Relaxed point defects in HfO2 (Fm-3m)

Each is one defect in a periodic cell, named by the atoms that it adds and removes. Nearby atoms may have rearranged, and its site needn't be the most stable one. Unless it was free, the lattice is the bulk crystal's, which may come from another functional.

One interstitial Cu atom (CuHf20O40, charge +3), loosely relaxed in r2SCAN:
61
Lattice="-2.5292 5.0584 7.5876 7.5876 5.0584 2.5292 -7.5876 5.0584 -2.5292" pbc="T T T"
O -6.318 6.313 -1.203
O -3.701 6.349 -1.213
Hf -4.98 5.034 -0.075
Hf -2.535 2.543 -0.016
Hf -2.502 7.616 -0.007
Hf -0.038 5.12 0.063
O 1.293 3.758 1.054
O -3.82 3.705 1.184
O -1.243 6.415 1.204
O 1.227 8.866 1.166
O 3.823 3.794 1.274
O -1.302 3.882 1.253
O -3.811 6.226 1.281
O -6.355 6.887 1.281
O -3.836 8.774 1.296
O -1.339 8.94 1.263
O 1.262 6.381 1.545
Hf 0.083 2.741 2.347
Hf 2.608 5.007 2.412
Hf -2.478 5.085 2.529
Cu -7.583 7.518 2.526
Hf -2.656 10.05 2.477
Hf -4.847 7.441 2.632
Hf -0.043 7.707 2.576
Hf 7.467 5.169 2.653
O 1.052 4.311 3.437
O -6.442 8.611 3.428
O 3.707 6.244 3.699
O -1.298 6.373 3.717
O 1.242 9.204 3.716
O -3.76 11.44 3.692
O -1.348 3.816 3.765
O -1.38 8.927 3.771
O -3.712 6.314 3.877
O 6.275 6.403 3.931
O -3.89 8.865 3.854
O 1.052 6.785 4.069
O -1.173 11.437 4.22
Hf 0.049 5.251 4.947
Hf -2.723 12.777 4.919
Hf 2.586 7.63 4.999
Hf -2.557 7.547 5.106
Hf -4.946 10.18 5.139
Hf -0.051 9.847 5.212
O 1.447 11.126 6.141
O -1.15 8.489 6.199
O -6.306 8.886 6.215
O 3.754 8.94 6.248
O -1.197 13.401 6.198
O -1.318 6.043 6.341
O -3.69 11.402 6.252
O 1.281 6.056 6.427
O -3.828 6.349 6.41
O 1.317 8.635 6.377
O -3.72 8.877 6.376
O -0.955 10.938 6.752
Hf 0.039 7.433 7.549
Hf 2.498 10.103 7.564
Hf -0.123 12.556 7.788
O 1.29 11.401 8.757
O 3.849 8.88 8.855

One interstitial Cu atom (CuHf20O40, charge -1), loosely relaxed in r2SCAN:
61
Lattice="-2.5292 5.0584 7.5876 7.5876 5.0584 2.5292 -7.5876 5.0584 -2.5292" pbc="T T T"
O -6.364 6.539 -1.252
O -3.823 3.557 -1.247
Hf -2.45 7.635 -0.081
Hf -2.558 2.47 -0.03
Hf -5.029 5.045 -0.007
Hf -0.037 5.039 -0.005
Hf -0.003 10.106 0.068
O -6.114 8.522 1.121
O 1.214 4.026 1.234
O -3.706 6.505 1.176
O -3.736 9.054 1.238
O -1.319 3.546 1.258
O 3.735 3.538 1.29
O -3.837 3.996 1.295
O -6.294 6.006 1.282
O -1.227 6.091 1.254
O 1.295 6.548 1.294
O -1.245 8.598 1.306
O 1.231 9.088 1.405
Hf -2.511 5.032 2.446
Hf -0.037 2.536 2.529
Hf 2.525 5.028 2.524
Cu -7.266 7.633 2.534
Hf -4.777 7.554 2.465
Hf -2.541 10.113 2.516
Hf 0.047 7.582 2.552
O -1.535 11.606 3.504
O -3.717 6.077 3.708
O 6.215 6.084 3.668
O 3.718 6.549 3.743
O -3.974 11.076 3.673
O -1.286 4.129 3.766
O 1.231 6.012 3.783
O -1.236 6.61 3.819
O -3.755 8.623 3.8
O -1.272 9.124 3.816
O -6.383 9.174 3.809
O -6.112 6.649 3.896
O 1.231 8.55 3.891
Hf -0.048 5.166 5.089
Hf -2.5 7.595 5.066
Hf 2.57 7.576 5.124
Hf -5.073 10.132 5.058
Hf 0.01 10.061 5.073
Hf -2.309 12.663 5.064
O -3.848 6.603 6.214
O -1.349 6.1 6.328
O 1.156 6.636 6.292
O -1.267 8.6 6.321
O -3.821 9.102 6.319
O -6.348 11.146 6.28
O -3.769 11.639 6.254
O 3.809 8.597 6.392
O 1.255 9.147 6.371
O -1.284 11.073 6.363
O -1.482 13.71 6.609
Hf -0.036 7.6 7.63
Hf 2.581 10.152 7.555
Hf -0.001 12.629 7.609
O 1.268 11.116 8.85
O 3.671 9.159 8.962

One interstitial Cu atom (CuHf20O40, atomic moments summing to 0.9 μB), loosely relaxed in r2SCAN:
61
Lattice="-2.5292 5.0584 7.5876 7.5876 5.0584 2.5292 -7.5876 5.0584 -2.5292" pbc="T T T"
O -6.33 6.519 -1.266
O -3.79 3.573 -1.243
Hf -2.541 2.486 -0.011
Hf -5.037 5.057 0.009
Hf -2.476 7.62 -0.047
Hf 0.009 10.073 0.026
O 1.227 4.006 1.233
O -3.745 6.517 1.199
O -6.196 8.537 1.165
O -1.306 3.563 1.256
O 3.752 3.556 1.295
O -3.821 4.003 1.29
O -6.33 6.021 1.281
O -1.242 6.093 1.267
O 3.774 6.08 1.273
O 1.263 6.526 1.279
O -1.241 8.616 1.273
O -3.757 9.054 1.261
O 1.269 9.062 1.351
Hf -0.017 2.519 2.454
Hf -2.507 5.035 2.494
Hf 2.521 5.014 2.532
Cu -7.402 7.621 2.546
Hf -4.848 7.571 2.492
Hf 0.016 7.579 2.535
Hf -2.528 10.141 2.524
O -1.447 11.61 3.575
O -3.749 6.105 3.729
O 6.283 6.097 3.697
O -1.245 4.091 3.793
O 1.258 6.048 3.778
O 3.769 6.536 3.779
O -1.248 6.594 3.816
O -3.783 8.649 3.804
O -1.28 9.093 3.791
O -6.389 9.159 3.794
O -3.893 11.145 3.752
O -6.2 6.638 3.874
O 1.234 8.561 3.859
Hf -0.029 5.204 5.079
Hf -2.529 7.6 5.068
Hf 2.57 7.588 5.088
Hf 0.009 10.01 5.061
Hf -5.071 10.12 5.052
Hf -2.465 12.649 5.053
O -3.848 6.573 6.242
O -1.336 6.108 6.325
O 1.191 6.62 6.288
O -1.255 8.601 6.31
O 3.811 8.641 6.344
O -3.798 9.086 6.312
O -1.258 11.093 6.319
O -6.341 11.154 6.287
O -3.779 11.609 6.308
O 1.268 9.119 6.366
O -1.407 13.683 6.512
Hf -0.009 7.601 7.62
Hf -2.545 10.121 7.57
Hf 2.558 10.16 7.57
Hf -0.002 12.638 7.689
O 3.721 9.107 8.891

One interstitial Cu atom (CuHf20O40, charge +2, atomic moments summing to 1 μB), loosely relaxed in r2SCAN:
61
Lattice="-2.5292 5.0584 7.5876 7.5876 5.0584 2.5292 -7.5876 5.0584 -2.5292" pbc="T T T"
O -6.332 6.15 -1.29
O -3.776 6.539 -1.201
Hf -2.522 2.521 -0.004
Hf -5.048 5.107 0.005
Hf 0.01 5.104 0.018
Hf -2.542 7.623 0.056
O -3.773 3.597 1.219
O 1.284 3.636 1.158
O -1.248 6.55 1.242
O -6.193 6.715 1.156
O -1.22 4.031 1.267
O 3.763 4.019 1.26
O -3.759 6.111 1.321
O 1.28 6.167 1.28
O -3.796 8.675 1.283
O 1.222 8.694 1.3
O -1.28 9.085 1.29
Hf 0.048 2.612 2.352
Cu -7.624 7.305 2.413
Hf 2.524 5.068 2.536
Hf 7.567 5.069 2.548
Hf -0.032 7.575 2.542
Hf -2.503 5.023 2.566
Hf -4.882 7.531 2.568
Hf -2.505 10.146 2.569
O -6.534 8.419 3.549
O 1.138 4.137 3.635
O -1.317 3.484 3.774
O -1.246 6.081 3.758
O 3.787 6.114 3.799
O -3.736 6.505 3.844
O 1.248 6.604 3.844
O 6.28 6.55 3.819
O -1.301 8.593 3.805
O -3.876 9.05 3.789
O -8.936 9.133 3.782
O 1.311 9.088 3.783
O -3.723 11.579 3.78
O -1.076 11.097 3.855
Hf 2.598 7.571 5.018
Hf 0.004 5.121 5.062
Hf -2.544 7.585 5.131
Hf 0.034 9.835 5.119
Hf -4.986 10.151 5.132
Hf -2.68 12.735 5.11
O -6.387 9.091 6.213
O 1.339 10.998 6.217
O -3.787 6.146 6.346
O -1.216 6.571 6.293
O 1.235 8.482 6.297
O -3.832 8.686 6.34
O -1.34 9.059 6.318
O 3.759 9.052 6.34
O -3.761 11.237 6.312
O -1.254 11.676 6.345
O 1.304 5.97 6.373
Hf 0.033 7.535 7.625
Hf 2.511 10.134 7.623
Hf -0.061 12.699 7.733
O 1.289 11.62 8.818
O 3.718 8.698 8.887

One interstitial H atom (HHf16O32, net moment 1 μB), relaxed in r2SCAN with the lattice free:
49
Lattice="-5.0636 5.0635 5.0635 -5.0636 -5.0636 5.0635 5.0635 -5.0636 5.0634" pbc="T T T"
Hf -0.001 0.002 0.005
O -1.265 -1.263 1.269
O 1.255 -1.277 1.283
Hf 0.002 -2.53 2.536
Hf -2.53 0.002 2.535
O -1.25 -3.783 3.788
O 1.27 -3.797 3.803
O -3.794 -1.263 3.803
O -1.265 -1.263 3.803
O -3.794 1.266 3.803
H -2.531 -5.064 5.065
Hf 0.006 -5.062 5.068
Hf -2.529 -2.527 5.068
Hf -5.062 0.002 5.067
Hf -2.529 2.53 5.068
O -1.25 -6.341 6.347
O 1.27 -6.327 6.332
O -6.329 -3.797 6.333
O -3.809 -3.783 6.347
O -1.251 -3.783 6.346
O 1.27 -3.797 6.332
O -6.328 -1.263 6.332
O -3.794 -1.263 6.332
O -1.265 -1.263 6.332
O -6.328 1.266 6.332
O -3.794 1.266 6.333
Hf 0.003 -7.594 7.6
Hf -2.529 -5.062 7.602
Hf -5.061 -2.53 7.6
Hf 0.003 -2.53 7.6
Hf -7.593 0.002 7.596
Hf -2.529 0.001 7.599
O -1.265 -8.861 8.866
O 1.256 -8.847 8.852
O -3.794 -6.327 8.867
O -1.265 -6.327 8.867
O -6.328 -3.797 8.866
O -3.794 -3.797 8.867
O -1.265 -3.797 8.867
O -6.314 -1.277 8.852
O -3.794 -1.263 8.866
O -1.265 -1.263 8.866
O 1.255 -1.277 8.852
Hf -2.53 -7.594 10.131
Hf -5.061 -5.062 10.131
Hf -2.529 -2.531 10.131
O -3.794 -6.327 11.396
O -6.328 -3.798 11.396
O -3.794 -3.797 11.396

Sc in place of one Hf atom (Hf19O40Sc, charge -1), loosely relaxed in r2SCAN:
60
Lattice="-2.5292 5.0584 7.5876 7.5876 5.0584 2.5292 -7.5876 5.0584 -2.5292" pbc="T T T"
O -6.278 6.571 -1.22
Sc 0.002 0.002 0.001
Hf -2.52 2.518 0.004
Hf -5.073 5.062 -0.023
Hf -2.514 7.597 -0.009
O -3.799 4.044 1.245
O -1.264 6.088 1.246
O 3.776 3.54 1.287
O -1.265 3.567 1.255
O 1.253 4.035 1.26
O -6.306 6.064 1.282
O 3.769 6.064 1.264
O -3.782 6.585 1.259
O 1.251 6.555 1.269
O -1.31 8.608 1.314
O -3.811 9.114 1.287
O 1.281 9.057 1.278
Hf -0.01 2.525 2.515
Hf 2.513 5.049 2.544
Hf -2.541 5.07 2.509
Hf -5.058 7.586 2.529
Hf 0.003 7.603 2.529
Hf -2.499 10.12 2.518
O -8.8 8.607 3.746
O 1.264 3.536 3.779
O -1.264 4.058 3.771
O -3.819 6.065 3.768
O 1.245 6.075 3.795
O 6.305 6.12 3.801
O -1.291 6.581 3.77
O 3.767 6.577 3.776
O -3.789 8.594 3.806
O 1.253 8.603 3.815
O -6.296 9.112 3.772
O -1.261 9.115 3.815
O -3.782 11.134 3.781
O -1.247 11.64 3.812
Hf -5.036 10.112 5.049
Hf -0.024 5.061 5.076
Hf -2.515 7.586 5.079
Hf 2.531 7.592 5.062
Hf 0.014 10.128 5.078
Hf -2.528 12.659 5.067
O -1.252 6.118 6.306
O -3.845 6.571 6.27
O 1.284 6.575 6.334
O -6.3 8.598 6.3
O -1.255 8.625 6.332
O 3.813 8.604 6.304
O -3.777 9.093 6.323
O 1.276 9.104 6.337
O -6.308 11.119 6.316
O -1.271 11.145 6.332
O -3.79 11.615 6.317
O 1.247 11.644 6.324
Hf -0.003 7.577 7.59
Hf -2.527 10.117 7.587
Hf 2.546 10.116 7.617
Hf -0.015 12.651 7.6
O 3.785 9.059 8.839

Sc in place of one Hf atom (Hf19O40Sc, charge +1), loosely relaxed in r2SCAN:
60
Lattice="-2.5292 5.0584 7.5876 7.5876 5.0584 2.5292 -7.5876 5.0584 -2.5292" pbc="T T T"
O -3.728 3.597 -1.226
O -3.948 6.179 -1.226
Hf -2.46 2.539 0.008
Hf -4.992 4.932 0.041
Hf 0.024 5.012 0.085
Hf -2.555 7.553 0.079
Sc -0.121 9.922 0.086
O -6.455 6.111 0.765
O -1.288 3.615 1.271
O 1.283 3.807 1.314
O -3.803 3.977 1.346
O -1.284 6.103 1.276
O 1.243 6.447 1.33
O -3.831 6.505 1.331
O -1.3 8.609 1.321
O 1.302 8.982 1.337
O -3.799 9.072 1.319
O 3.841 3.664 1.371
O -6.328 8.652 1.352
Hf 2.558 5.077 2.522
Hf -2.502 10.15 2.537
Hf -0.126 2.597 2.65
Hf -2.536 5.093 2.582
Hf 0.026 7.59 2.586
Hf -4.996 7.657 2.572
O -6.442 6.598 3.525
O 3.826 6.522 3.723
O -1.203 4.021 3.764
O 1.313 6.113 3.829
O -3.807 6.167 3.829
O -1.275 6.539 3.83
O -8.84 8.642 3.785
O -1.299 9.084 3.794
O -3.82 11.183 3.768
O 6.427 6.161 3.927
O -3.836 8.692 3.852
O 1.238 8.652 3.911
O -6.341 9.092 3.886
O -1.283 11.611 3.941
Hf -0.011 10.152 5.038
Hf 0.091 5.014 5.053
Hf 2.603 7.581 5.08
Hf -2.542 7.665 5.083
Hf -5.074 10.15 5.121
Hf -2.577 12.633 5.171
O -1.352 6.156 6.162
O -3.843 6.524 6.336
O 1.276 6.561 6.339
O -1.168 8.688 6.283
O -3.723 9.065 6.337
O -3.894 11.557 6.334
O 3.86 8.661 6.357
O 1.331 9.14 6.388
O -1.306 11.17 6.42
O -1.249 6.347 7.615
Hf 0.216 7.804 7.56
Hf -0.017 12.637 7.581
Hf 2.634 10.135 7.66
O 1.195 11.18 8.708
O 3.758 8.975 8.862

One interstitial F atom (FHf20O40, charge +1), loosely relaxed in r2SCAN:
61
Lattice="-2.5292 5.0584 7.5876 7.5876 5.0584 2.5292 -7.5876 5.0584 -2.5292" pbc="T T T"
O -4.801 6.191 -1.343
O -3.955 3.527 -1.178
O -3.395 5.982 -1.101
Hf -2.544 2.532 0.013
Hf -2.531 7.62 0.004
Hf -5.069 4.858 0.172
F 0.745 1.847 0.899
O -6.431 6.147 1.087
O -1.256 3.641 1.25
O 1.345 4.125 1.151
O -3.848 9.033 1.202
O -1.275 6.153 1.274
O -3.841 6.476 1.28
O 1.251 6.665 1.283
O -1.341 8.665 1.258
O -3.751 3.917 1.396
O 1.055 9.277 1.42
Hf -5.103 7.577 2.43
Hf -2.509 5.125 2.522
Hf 2.476 5.117 2.513
Hf 7.514 5.082 2.51
Hf -0.036 7.662 2.512
Hf -2.57 10.076 2.462
Hf -0.162 2.595 2.64
O 3.713 6.509 3.735
O -3.843 8.592 3.746
O -1.273 9.101 3.721
O -3.824 11.122 3.734
O 1.216 3.607 3.75
O -1.303 4.021 3.812
O -3.789 6.06 3.815
O 1.218 6.116 3.818
O 6.197 6.135 3.811
O -1.291 6.567 3.783
O 1.285 8.632 3.848
O -6.364 9.03 3.773
O -1.338 11.626 3.848
O -8.894 8.684 3.876
Hf -5.018 10.029 4.905
Hf -2.597 7.538 5.039
Hf -0.072 10.159 4.994
Hf -0.033 5.112 5.086
Hf 2.543 7.526 5.096
Hf -2.552 12.694 5.137
O -1.383 8.719 6.208
O 1.273 11.579 6.224
O -1.308 6.155 6.284
O -3.847 6.526 6.327
O -3.892 9.05 6.307
O 1.15 9.081 6.303
O 1.26 6.516 6.385
O 3.689 8.574 6.434
O -1.219 11.197 6.352
O -3.702 11.603 6.361
Hf -0.062 7.783 7.437
Hf -2.587 10.145 7.545
Hf 0.027 12.587 7.535
Hf 2.503 10.066 7.568
O 1.315 8.557 8.769
O 1.22 11.125 8.776
O 3.767 9.071 8.884

One interstitial F atom (FHf20O40, atomic moments summing to 0.9 μB), loosely relaxed in r2SCAN:
61
Lattice="-2.5292 5.0584 7.5876 7.5876 5.0584 2.5292 -7.5876 5.0584 -2.5292" pbc="T T T"
O -5.063 6.242 -1.39
O -3.97 3.437 -1.176
O -3.213 5.726 -0.824
Hf -2.548 2.545 0.045
Hf -2.543 7.535 -0.024
Hf -5.018 4.911 0.075
F 0.536 1.995 0.702
O -6.411 6.172 1.051
O 1.361 4.119 1.176
O -1.375 8.634 1.24
O -3.875 9.048 1.175
O -1.291 3.65 1.273
O -1.237 6.132 1.281
O 1.258 6.671 1.301
O -3.768 3.941 1.395
O -3.812 6.523 1.367
O 1.018 9.278 1.417
Hf -5.101 7.614 2.448
Hf -2.517 5.131 2.522
Hf 7.494 5.087 2.513
Hf 2.441 5.154 2.541
Hf -0.052 7.684 2.503
Hf -2.614 10.062 2.463
Hf -0.146 2.601 2.624
O -6.295 6.521 3.673
O 3.697 6.529 3.739
O -1.276 9.13 3.693
O 1.198 3.629 3.775
O -1.281 4.036 3.81
O 1.21 6.137 3.845
O 6.169 6.111 3.832
O -1.298 6.592 3.769
O -3.844 8.612 3.751
O 1.274 8.651 3.832
O -6.36 9.048 3.814
O -3.823 11.134 3.761
O -3.771 6.06 3.859
O -8.862 8.666 3.868
O -1.3 11.646 3.861
Hf -5.047 10.08 4.988
Hf -0.034 10.144 4.961
Hf -0.029 5.107 5.103
Hf -2.616 7.532 5.052
Hf 2.518 7.571 5.091
Hf -2.529 12.71 5.112
O -1.345 6.127 6.243
O -1.343 8.71 6.174
O -3.893 6.528 6.337
O -3.836 9.029 6.299
O 1.197 9.083 6.276
O 1.263 6.518 6.404
O 3.728 8.587 6.404
O -1.169 11.162 6.367
O -3.615 11.628 6.363
Hf -0.056 7.775 7.442
Hf -2.563 10.143 7.532
Hf 0.035 12.552 7.517
Hf 2.519 10.049 7.585
O 1.393 8.47 8.704
O 1.184 11.046 8.756
O 3.806 9.076 8.86
